Relaxed structures from a DFT study of the aqueous equilibrium [RuO(OH)4] ⇌ [RuO3(OH)(H2O)]⁻ + H⁺

They can include metastable forms and fragments. Learned potentials proposed many of the starting structures.

A dissolved species (4 H, 5 O and 1 Ru atoms, triplet), relaxed in B3LYP-D4 in a continuum of water:
10
pbc="F F F"
Ru -0.051 0.039 0.055
O 1.107 -1.073 0.726
O -1.145 0.898 1.101
O -1.492 -1.479 -0.162
O 1.354 1.586 0.303
O -0.109 0.286 -1.667
H -1.223 -2.148 -0.818
H -1.653 -1.966 0.667
H 2.184 1.413 -0.177
H 1.027 2.443 -0.028

A dissolved species (4 H, 5 O and 1 Ru atoms, triplet), relaxed in B3LYP-D4 in a continuum of water:
10
pbc="F F F"
Ru 0.085 0.096 -0.04
O -1.012 -1.133 0.515
O 0.727 0.008 -1.657
O -1.495 1.279 -0.771
O 0.527 1.398 1.028
O 1.755 -0.984 0.647
H -1.982 0.849 -1.497
H -2.159 1.484 -0.087
H 1.737 -1.123 1.612
H 1.816 -1.872 0.25

A dissolved species (4 H, 5 O and 1 Ru atoms, triplet), relaxed in B3LYP-D4 in a continuum of water:
10
pbc="F F F"
Ru -0.467 -0.037 0.097
O -1.268 0.937 1.258
O 1.282 -0.681 0.319
O 0.524 1.768 -0.63
O -1.262 -0.132 -1.416
O -1.182 -1.668 0.842
H -1.111 -2.385 0.189
H 1.084 1.6 -1.408
H 1.111 2.171 0.035
H 1.287 -1.573 0.715

A dissolved species (6 H, 6 O and 1 Ru atoms, triplet), relaxed in B3LYP-D4 in a continuum of water:
13
pbc="F F F"
Ru 0.741 -0.406 -0.148
O 1.177 0.84 -1.268
O 1.864 0.15 1.333
O -0.714 -1.099 -1.627
O -0.595 -1.1 1.056
O -0.626 1.503 0.515
O 1.752 -1.741 -0.487
H -0.739 2.134 -0.214
H -0.953 -0.413 -2.274
H -0.446 -0.797 1.969
H 1.61 1.057 1.572
H -1.524 1.236 0.772
H -1.548 -1.365 -1.198

A dissolved species (4 H, 5 O and 1 Ru atoms, triplet), relaxed in B3LYP-D4 in a continuum of water:
10
pbc="F F F"
Ru 0.388 -0.268 -0.087
O -1.592 -0.527 -0.982
O -0.597 0.641 1.226
O 0.59 -1.969 -0.106
O 2.014 -0.006 0.923
O 0.901 0.51 -1.524
H -2.296 -0.153 -0.421
H -1.673 -0.077 -1.841
H -0.032 0.927 1.969
H 2.298 0.921 0.844

A dissolved species (4 H, 5 O and 1 Ru atoms, singlet), relaxed in B3LYP-D4 in a continuum of water:
10
pbc="F F F"
Ru 0.155 0.389 0.118
O -1.143 0.592 -1.245
O 1.188 -0.338 -1.292
O 0.989 -0.978 1.128
O -1.35 -0.067 1.17
O 0.739 1.851 0.559
H -2.03 0.62 -0.84
H -1.059 -0.616 1.922
H 1.745 -1.334 0.623
H 0.765 -0.118 -2.144

A dissolved species (6 H, 6 O and 1 Ru atoms, singlet), relaxed in B3LYP-D4 in a continuum of water:
13
pbc="F F F"
Ru 0.183 -0.293 -0.377
O 0.342 -2.186 -0.358
O 0.075 1.998 -0.605
O -1.479 -0.115 -0.719
O -0.695 -0.381 1.761
O 1.552 0.154 0.536
O 0.909 -0.313 -2.129
H -0.158 0.137 2.385
H 0.022 -2.528 0.495
H 0.582 2.439 0.099
H 1.091 -1.237 -2.379
H -1.585 0.012 1.792
H -0.839 2.314 -0.501

A dissolved species with 12 outer waters (28 H, 17 O and 1 Ru atoms, singlet), relaxed in B3LYP-D4 in a continuum of water:
46
pbc="F F F"
Ru 1.173 1.457 1.943
O -0.108 2.042 0.684
O 2.281 1.299 0.419
O 2.001 -0.158 2.469
O -0.34 0.656 2.789
O 1.707 2.706 2.857
H -1.037 2.026 1.054
H -0.007 -0.046 3.379
H 2.83 -0.363 1.951
H 1.971 1.909 -0.311
O 1.85 -0.791 -1.436
H 2.148 -0.177 -0.729
H 0.872 -0.65 -1.435
O 2.487 0.924 -3.511
H 2.277 0.211 -2.86
H 1.875 0.782 -4.249
O -3.541 0.661 -0.878
H -2.624 0.456 -1.165
H -3.836 -0.169 -0.426
O -2.733 2.153 1.304
H -2.972 1.642 2.092
H -3.101 1.637 0.545
O 0.846 -2.711 1.999
H 1.436 -2.959 1.253
H 1.209 -1.848 2.294
O 1.788 2.891 -1.718
H 1.99 2.253 -2.447
H 0.846 3.099 -1.819
O -5.223 1.457 -2.917
H -4.606 1.14 -2.214
H -5.038 0.889 -3.68
O -4.074 -1.623 0.572
H -4.261 -2.422 0.057
H -3.123 -1.695 0.828
O 2.666 -2.989 -0.098
H 2.949 -3.736 -0.646
H 2.329 -2.292 -0.719
O -0.792 -0.044 -1.144
H -1.011 -0.643 -0.387
H -0.486 0.766 -0.684
O -1.409 -1.418 1.15
H -0.662 -2.019 1.4
H -1.245 -0.62 1.694
O 4.222 -1.174 1.307
H 4.678 -0.621 0.654
H 3.796 -1.89 0.78

A dissolved species with 12 outer waters (28 H, 17 O and 1 Ru atoms, singlet), relaxed in B3LYP-D4 in a continuum of water:
46
pbc="F F F"
Ru -0.347 -1.043 -0.768
O -1.697 0.013 -1.547
O 0.033 -1.502 -2.57
O 0.061 -2.867 -0.399
O -1.646 -1.269 0.601
O 0.867 -0.108 -0.203
H -2.413 0.259 -0.901
H -1.456 -2.048 1.186
H 0.537 -3.289 -1.155
H -0.218 -0.754 -3.179
O -0.189 0.679 -4.191
H 0.052 1.343 -3.499
H -1.089 0.915 -4.46
O 0.589 2.424 -2.174
H 0.647 3.319 -2.542
H 1.526 2.17 -1.97
O 3.131 1.71 -1.445
H 3.285 0.771 -1.634
H 3.039 1.76 -0.463
O -3.853 0.973 -0.17
H -3.663 1.545 0.614
H -4.413 0.261 0.174
O 1.427 -2.616 2.037
H 2.167 -3.224 2.186
H 1.129 -2.774 1.114
O -3.241 2.525 2.039
H -2.957 3.412 1.77
H -2.41 2.048 2.26
O -1.06 0.892 2.263
H -1.359 0.144 1.701
H -0.183 0.6 2.616
O 0.084 2.866 0.613
H -0.405 2.146 1.072
H 0.093 2.637 -0.34
O 1.316 -3.888 -2.708
H 2.282 -3.804 -2.69
H 0.987 -2.999 -2.968
O -1.242 -3.074 2.636
H -0.259 -3.039 2.61
H -1.462 -4.002 2.463
O 2.58 1.988 1.258
H 1.695 2.404 1.073
H 3.099 2.667 1.717
O 1.457 0.046 2.988
H 1.957 0.639 2.385
H 1.525 -0.854 2.601

A dissolved species with 12 outer waters (28 H, 17 O and 1 Ru atoms, singlet), relaxed in B3LYP-D4 in a continuum of water:
46
pbc="F F F"
Ru 0.922 1.666 0.325
O -0.755 2.14 -0.42
O 1.399 1.37 -1.481
O 2.047 0.175 0.61
O -0.145 0.831 1.66
O 1.654 3.008 0.91
H -1.522 2.095 0.218
H 0.353 0.131 2.178
H 2.621 -0.036 -0.175
H 0.826 1.877 -2.115
O 0.294 -3.092 1.294
H 0.928 -3.117 0.545
H -0.465 -2.584 0.939
O 3.747 -0.916 -1.204
H 3.19 -1.731 -1.239
H 3.739 -0.568 -2.108
O -2.163 1.575 3.378
H -2.438 0.754 3.813
H -1.388 1.321 2.826
O 0.823 -1.154 3.213
H 1.785 -0.972 3.274
H 0.736 -1.899 2.571
O 3.451 -0.184 2.945
H 3.047 0.002 2.065
H 4.152 -0.829 2.767
O 0.013 -1.202 -1.957
H -0.542 -1.213 -1.138
H 0.568 -0.403 -1.863
O -1.963 0.892 -2.578
H -1.545 1.34 -1.805
H -1.436 0.074 -2.662
O -3.146 2.164 0.849
H -3.006 1.905 1.786
H -3.532 1.38 0.403
O -3.838 -0.034 -0.762
H -3.339 0.27 -1.557
H -4.681 -0.387 -1.083
O -1.574 -1.221 0.32
H -2.46 -0.941 -0.002
H -1.22 -0.445 0.801
O 0.054 2.632 -3.535
H -0.744 2.063 -3.506
H 0.505 2.393 -4.36
O 1.896 -2.955 -1.06
H 1.962 -3.765 -1.587
H 1.187 -2.409 -1.49

A dissolved species with 12 outer waters (28 H, 17 O and 1 Ru atoms, singlet), relaxed in B3LYP-D4 in a continuum of water:
46
pbc="F F F"
Ru -0.534 -0.151 0.179
O -1.909 0.163 -1.104
O 0.531 -0.437 -1.366
O 0.498 -1.557 0.883
O -1.923 -0.974 1.159
O -0.107 1.259 0.9
H -2.805 0.102 -0.675
H -1.572 -1.579 1.872
H 1.382 -1.621 0.433
H 0.211 0.101 -2.13
O 1.987 2.497 -1.299
H 1.342 2.52 -0.575
H 1.477 2.154 -2.068
O -4.304 0.136 0.249
H -4.313 1.067 0.581
H -3.749 -0.349 0.889
O -4.197 2.732 1.163
H -3.377 3.135 0.781
H -4.922 3.299 0.86
O 0.385 1.477 -3.348
H -0.462 1.971 -3.246
H 0.563 1.42 -4.299
O 3.162 -3.188 2.393
H 2.937 -4.111 2.201
H 3.165 -2.739 1.514
O 1.28 -2.062 4.043
H 1.957 -2.482 3.455
H 1.5 -2.361 4.938
O -1.864 3.741 0.104
H -1.881 3.405 -0.822
H -1.174 3.212 0.535
O 1.833 -2.675 -2.34
H 1.284 -1.901 -2.077
H 2.209 -2.436 -3.2
O 3.09 -1.862 -0.007
H 2.867 -2.243 -0.884
H 3.4 -0.937 -0.18
O -1.928 2.538 -2.399
H -1.995 1.647 -1.971
H -2.744 2.645 -2.912
O 3.891 0.717 -0.405
H 3.206 1.336 -0.764
H 4.65 0.807 -1.001
O -1.301 -2.53 3.287
H -0.357 -2.413 3.567
H -1.389 -3.473 3.085

A dissolved species with 12 outer waters (28 H, 17 O and 1 Ru atoms, singlet), relaxed in B3LYP-D4 in a continuum of water:
46
pbc="F F F"
Ru -0.566 2.102 0.292
O -1.88 2.073 -1.063
O 0.603 2.088 -1.212
O 0.763 0.972 1.04
O -1.771 0.966 1.2
O -0.54 3.568 1.017
H -2.774 1.767 -0.731
H -1.355 0.496 1.975
H 1.647 1.084 0.58
H 0.075 2.337 -1.994
O 2.269 -2.629 2.201
H 1.881 -3.406 2.63
H 1.682 -2.439 1.428
O 3.293 1.135 0.171
H 3.732 0.989 1.046
H 3.531 0.365 -0.367
O 2.954 -1.003 -4.164
H 2.823 -0.341 -4.858
H 2.244 -0.816 -3.504
O 0.563 -1.717 0.262
H 0.836 -1.511 -0.661
H 0.538 -0.822 0.666
O -1.107 -0.376 3.478
H -0.135 -0.41 3.618
H -1.373 -1.301 3.355
O -1.759 -0.341 -2.616
H -1.937 -0.86 -1.791
H -1.699 0.574 -2.273
O 4.227 0.842 2.744
H 4.897 0.156 2.885
H 3.393 0.463 3.109
O -4.426 1.316 -0.597
H -4.556 0.797 -1.429
H -4.528 0.673 0.12
O 1.03 -0.557 -2.236
H 0.092 -0.595 -2.532
H 1.091 0.337 -1.839
O -4.508 0.007 -3.023
H -3.545 -0.205 -3.018
H -4.954 -0.854 -3.038
O 1.699 -0.19 3.377
H 1.362 0.288 2.587
H 1.909 -1.094 3.037
O -2.197 -1.514 -0.167
H -2.265 -0.646 0.282
H -1.263 -1.769 0.011

A dissolved species with 12 outer waters (28 H, 17 O and 1 Ru atoms, singlet), relaxed in B3LYP-D4 in a continuum of water:
46
pbc="F F F"
Ru 0.611 -0.169 1.715
O -0.888 0.522 0.79
O 1.37 -0.154 -0.017
O 1.598 -1.776 1.902
O -0.721 -1.086 2.698
O 1.294 0.999 2.639
H -1.721 0.431 1.319
H -0.344 -1.873 3.159
H 2.382 -1.814 1.283
H 0.905 0.491 -0.612
O 4.589 0.694 0.382
H 4.002 1.298 -0.136
H 4.521 1.009 1.296
O -4.444 -0.896 -0.295
H -4.494 -1.847 -0.118
H -3.626 -0.777 -0.841
O 0.047 -0.777 -3.407
H -0.76 -0.762 -2.844
H 0.666 -1.368 -2.923
O 0.613 1.577 -2.014
H 0.501 0.819 -2.635
H -0.282 1.982 -1.949
O 3.873 -1.968 0.42
H 3.514 -2.189 -0.457
H 4.137 -1.017 0.353
O -3.448 0.645 1.707
H -3.909 0.031 1.078
H -3.828 0.482 2.582
O 0.593 -3.289 3.916
H 1.184 -2.981 3.194
H 0.255 -4.147 3.618
O -3.146 3.107 0.486
H -3.282 2.267 0.986
H -2.519 3.618 1.021
O -2.039 2.422 -1.908
H -2.406 2.998 -2.594
H -2.442 2.722 -1.051
O -2.088 -0.337 -1.605
H -2.219 0.598 -1.885
H -1.549 -0.221 -0.792
O 1.8 -2.23 -1.739
H 1.603 -1.559 -1.042
H 1.364 -3.042 -1.437
O 3.033 2.471 -1.042
H 3.519 2.912 -1.755
H 2.181 2.184 -1.446

A dissolved species (3 H, 5 O and 1 Ru atoms, charge -1, triplet), relaxed in B3LYP-D4 in a continuum of water:
9
pbc="F F F"
Ru -0.104 -0.402 -0.018
O -1.442 0.54 0.59
O 1.293 -0.624 1.006
O 0.874 1.523 -0.643
O -0.047 -0.845 -1.708
O -0.908 -2.142 0.42
H -1.039 -2.185 1.38
H 1.108 2.058 0.134
H 0.265 2.077 -1.161

A dissolved species (1 H, 4 O and 1 Ru atoms, charge -1, triplet), relaxed in B3LYP-D4 in a continuum of water:
6
pbc="F F F"
Ru -0.198 -0.458 0.183
O -1.033 -0.895 -1.276
O 1.062 -1.544 0.701
O -1.203 0.197 1.438
O 0.957 0.987 -0.343
H 0.416 1.712 -0.703
